Relaxed structures from a DFT study of BBB adsorbed on Si-terminated CoSi2(111)

They can include metastable forms and reference structures, such as a clean host or a free molecule. Learned potentials proposed many of the starting structures, and made any amorphous part.

A slab (B3Co36Si72), relaxed in rev-vdW-DF2 with the first 54 atoms held:
111
Lattice="11.3475 0 0 -5.6737 9.8272 0 0 0 25" pbc="T T F"
Si 0 2.184 6
Si 3.783 2.184 6
Si 7.565 2.184 6
Si -1.891 5.46 6
Si 1.891 5.46 6
Si 5.674 5.46 6
Si -3.782 8.735 6
Si 0 8.735 6
Si 3.783 8.735 6
Co 1.891 1.092 6.772
Co 5.674 1.092 6.772
Co 9.456 1.092 6.772
Co 0 4.368 6.772
Co 3.783 4.368 6.772
Co 7.565 4.368 6.772
Co -1.891 7.643 6.772
Co 1.891 7.643 6.772
Co 5.674 7.643 6.772
Si 0 0 7.544
Si 3.783 0 7.544
Si 7.565 0 7.544
Si -1.891 3.276 7.544
Si 1.891 3.276 7.544
Si 5.674 3.276 7.544
Si -3.783 6.552 7.544
Si 0 6.552 7.544
Si 3.783 6.552 7.544
Si 1.891 1.092 9.088
Si 5.674 1.092 9.088
Si 9.456 1.092 9.088
Si 0 4.368 9.088
Si 3.783 4.368 9.088
Si 7.565 4.368 9.088
Si -1.891 7.643 9.088
Si 1.891 7.643 9.088
Si 5.674 7.643 9.088
Co 0 0 9.861
Co 3.783 0 9.861
Co 7.565 0 9.861
Co -1.891 3.276 9.861
Co 1.891 3.276 9.861
Co 5.674 3.276 9.861
Co -3.783 6.552 9.861
Co 0 6.552 9.861
Co 3.783 6.552 9.861
Si 0 2.184 10.633
Si 3.783 2.184 10.633
Si 7.565 2.184 10.633
Si -1.891 5.46 10.633
Si 1.891 5.46 10.633
Si 5.674 5.46 10.633
Si -3.782 8.735 10.633
Si 0 8.735 10.633
Si 3.783 8.735 10.633
Si 1.913 3.241 12.196
Si -1.882 3.27 12.199
Si 5.686 3.257 12.194
Si -3.76 6.55 12.194
Si 0.023 6.528 12.18
Si 3.811 6.535 12.171
Si -5.633 9.826 12.196
Si -1.882 9.822 12.17
Si 1.922 9.819 12.18
Co 1.914 5.418 12.927
Co 5.692 5.449 12.945
Co 0.006 8.732 12.89
Co 3.83 8.736 12.927
Co 0.003 2.182 12.956
Co 3.799 2.157 12.963
Co 7.57 2.163 12.965
Co -1.871 5.465 12.965
Co -3.751 8.734 12.963
Si 1.934 7.619 13.611
Si 1.891 1.092 13.749
Si 5.676 1.075 13.745
Si 9.46 1.078 13.737
Si 0.014 4.371 13.737
Si 3.805 4.35 13.715
Si 7.579 4.359 13.719
Si -1.876 7.65 13.745
Si 5.7 7.633 13.716
Si 0.089 8.683 15.093
Si 1.94 5.446 15.237
Si 3.818 8.7 15.237
Si -0.029 2.2 15.271
Si 3.793 2.158 15.278
Si 7.528 2.161 15.28
Si 5.7 5.444 15.256
Si -1.89 5.503 15.28
Si -3.755 8.739 15.278
Co 1.926 7.622 15.886
Co 3.811 4.357 16.025
Co 7.582 4.358 16.027
Co 5.697 7.624 16.025
Co 5.644 0.964 16.105
Co 1.84 1.121 16.073
Co 9.429 1.072 16.058
Co 0.004 4.402 16.058
Co -1.795 7.733 16.105
Si 5.676 3.235 16.67
Si -1.879 3.269 16.697
Si 1.894 3.31 16.686
Si -3.746 6.57 16.67
Si 5.645 9.808 16.686
Si 0.041 6.54 16.791
Si 1.923 9.797 16.791
Si 3.601 0.104 16.895
Si 3.836 6.52 16.886
B -0.35 8.939 17.224
B 2.351 7.378 17.867
B 0.992 8.164 17.881

A slab (B3Co36Si72), relaxed in rev-vdW-DF2 with the first 54 atoms held:
111
Lattice="11.3475 0 0 -5.6737 9.8272 0 0 0 25" pbc="T T F"
Si 0 2.184 6
Si 3.783 2.184 6
Si 7.565 2.184 6
Si -1.891 5.46 6
Si 1.891 5.46 6
Si 5.674 5.46 6
Si -3.782 8.735 6
Si 0 8.735 6
Si 3.783 8.735 6
Co 1.891 1.092 6.772
Co 5.674 1.092 6.772
Co 9.456 1.092 6.772
Co 0 4.368 6.772
Co 3.783 4.368 6.772
Co 7.565 4.368 6.772
Co -1.891 7.643 6.772
Co 1.891 7.643 6.772
Co 5.674 7.643 6.772
Si 0 0 7.544
Si 3.783 0 7.544
Si 7.565 0 7.544
Si -1.891 3.276 7.544
Si 1.891 3.276 7.544
Si 5.674 3.276 7.544
Si -3.783 6.552 7.544
Si 0 6.552 7.544
Si 3.783 6.552 7.544
Si 1.891 1.092 9.088
Si 5.674 1.092 9.088
Si 9.456 1.092 9.088
Si 0 4.368 9.088
Si 3.783 4.368 9.088
Si 7.565 4.368 9.088
Si -1.891 7.643 9.088
Si 1.891 7.643 9.088
Si 5.674 7.643 9.088
Co 0 0 9.861
Co 3.783 0 9.861
Co 7.565 0 9.861
Co -1.891 3.276 9.861
Co 1.891 3.276 9.861
Co 5.674 3.276 9.861
Co -3.783 6.552 9.861
Co 0 6.552 9.861
Co 3.783 6.552 9.861
Si 0 2.184 10.633
Si 3.783 2.184 10.633
Si 7.565 2.184 10.633
Si -1.891 5.46 10.633
Si 1.891 5.46 10.633
Si 5.674 5.46 10.633
Si -3.782 8.735 10.633
Si 0 8.735 10.633
Si 3.783 8.735 10.633
Si -1.865 3.268 12.185
Si 1.909 3.262 12.175
Si 5.702 3.271 12.19
Si -3.775 6.546 12.18
Si 0.023 6.534 12.191
Si 3.802 6.516 12.199
Si -5.654 9.82 12.193
Si -1.87 9.821 12.186
Si 1.935 9.815 12.19
Co 3.802 2.181 12.939
Co 7.598 2.179 12.941
Co -1.892 5.459 12.923
Co -3.769 8.73 12.937
Co 0.035 8.732 12.926
Co 3.813 8.698 12.943
Co 0.015 2.178 12.955
Co 1.903 5.434 12.958
Co 5.698 5.444 12.957
Si 1.905 1.093 13.709
Si 5.695 1.09 13.703
Si 9.479 1.067 13.699
Si -0.003 4.358 13.724
Si 3.799 4.36 13.731
Si 7.579 4.354 13.744
Si 1.91 7.621 13.721
Si 5.704 7.622 13.748
Si -1.874 7.654 13.68
Si 3.815 2.167 15.239
Si 7.577 2.17 15.236
Si -1.903 5.508 15.187
Si -3.769 8.773 15.241
Si 0.026 8.752 15.225
Si 0.025 2.216 15.268
Si 1.868 5.397 15.28
Si 5.712 5.424 15.282
Si 3.831 8.68 15.259
Co 9.477 1.031 15.99
Co 1.903 1.135 16.017
Co 5.709 1.089 16.018
Co 3.774 4.349 16.039
Co 1.918 7.604 16.026
Co -1.89 7.679 15.972
Co 7.613 4.338 16.117
Co -0.101 4.42 16.09
Co 5.744 7.592 16.081
Si 3.791 0.019 16.668
Si 5.654 3.258 16.675
Si 3.806 6.536 16.703
Si -0.008 6.659 16.674
Si -5.643 9.806 16.672
Si 1.903 9.788 16.668
Si -3.699 6.57 16.834
Si 9.403 3.033 16.853
Si 1.935 3.273 16.913
B -2.536 4.872 17.585
B 0.437 3.976 17.965
B -1.044 4.503 18.077

A slab (B3Co36Si72), relaxed in rev-vdW-DF2 with the first 54 atoms held:
111
Lattice="11.3475 0 0 -5.6737 9.8272 0 0 0 25" pbc="T T F"
Si 0 2.184 6
Si 3.783 2.184 6
Si 7.565 2.184 6
Si -1.891 5.46 6
Si 1.891 5.46 6
Si 5.674 5.46 6
Si -3.782 8.735 6
Si 0 8.735 6
Si 3.783 8.735 6
Co 1.891 1.092 6.772
Co 5.674 1.092 6.772
Co 9.456 1.092 6.772
Co 0 4.368 6.772
Co 3.783 4.368 6.772
Co 7.565 4.368 6.772
Co -1.891 7.643 6.772
Co 1.891 7.643 6.772
Co 5.674 7.643 6.772
Si 0 0 7.544
Si 3.783 0 7.544
Si 7.565 0 7.544
Si -1.891 3.276 7.544
Si 1.891 3.276 7.544
Si 5.674 3.276 7.544
Si -3.783 6.552 7.544
Si 0 6.552 7.544
Si 3.783 6.552 7.544
Si 1.891 1.092 9.088
Si 5.674 1.092 9.088
Si 9.456 1.092 9.088
Si 0 4.368 9.088
Si 3.783 4.368 9.088
Si 7.565 4.368 9.088
Si -1.891 7.643 9.088
Si 1.891 7.643 9.088
Si 5.674 7.643 9.088
Co 0 0 9.861
Co 3.783 0 9.861
Co 7.565 0 9.861
Co -1.891 3.276 9.861
Co 1.891 3.276 9.861
Co 5.674 3.276 9.861
Co -3.783 6.552 9.861
Co 0 6.552 9.861
Co 3.783 6.552 9.861
Si 0 2.184 10.633
Si 3.783 2.184 10.633
Si 7.565 2.184 10.633
Si -1.891 5.46 10.633
Si 1.891 5.46 10.633
Si 5.674 5.46 10.633
Si -3.782 8.735 10.633
Si 0 8.735 10.633
Si 3.783 8.735 10.633
Si 0.011 0.014 12.188
Si 1.903 3.251 12.197
Si 5.676 3.26 12.186
Si 9.442 3.28 12.19
Si 0.014 6.54 12.176
Si -3.774 6.558 12.184
Si 3.793 6.553 12.181
Si -1.877 9.822 12.171
Si 1.897 9.823 12.166
Co 1.905 5.439 12.934
Co -1.883 5.472 12.948
Co 5.678 5.453 12.926
Co -3.769 8.748 12.949
Co 0.01 8.723 12.936
Co 3.797 8.75 12.949
Co -0.022 2.198 12.954
Co 3.804 2.156 12.968
Co 7.555 2.165 12.964
Si 1.877 1.105 13.714
Si 9.445 1.097 13.747
Si 0 4.387 13.741
Si 3.794 4.351 13.715
Si 7.569 4.376 13.695
Si -1.904 7.65 13.727
Si 1.924 7.622 13.671
Si 5.693 7.636 13.689
Si 5.676 1.065 13.778
Si 0.033 8.671 15.141
Si 7.502 2.193 15.236
Si 1.919 5.461 15.239
Si 5.668 5.469 15.226
Si 3.835 8.744 15.222
Si 3.799 2.144 15.276
Si -0.087 2.223 15.265
Si -1.907 5.522 15.255
Si -3.779 8.761 15.255
Co 1.793 1.17 16.018
Co 3.791 4.322 16.028
Co 7.556 4.388 15.992
Co 1.939 7.653 15.996
Co 5.684 7.661 16.001
Co 9.354 1.111 16.131
Co -0.016 4.417 16.066
Co -1.869 7.714 16.099
Co 5.659 0.985 16.169
B 2.452 9.484 16.575
Si 11.321 0.011 16.661
Si -1.904 3.346 16.696
Si 1.86 3.33 16.691
Si 5.691 3.275 16.691
Si 3.822 6.504 16.655
Si 0.023 6.58 16.701
Si 7.553 6.56 16.668
Si 3.471 0.152 16.881
B 0.982 9.097 17.14
B -0.622 8.889 17.185
Si 7.565 1.253 17.746
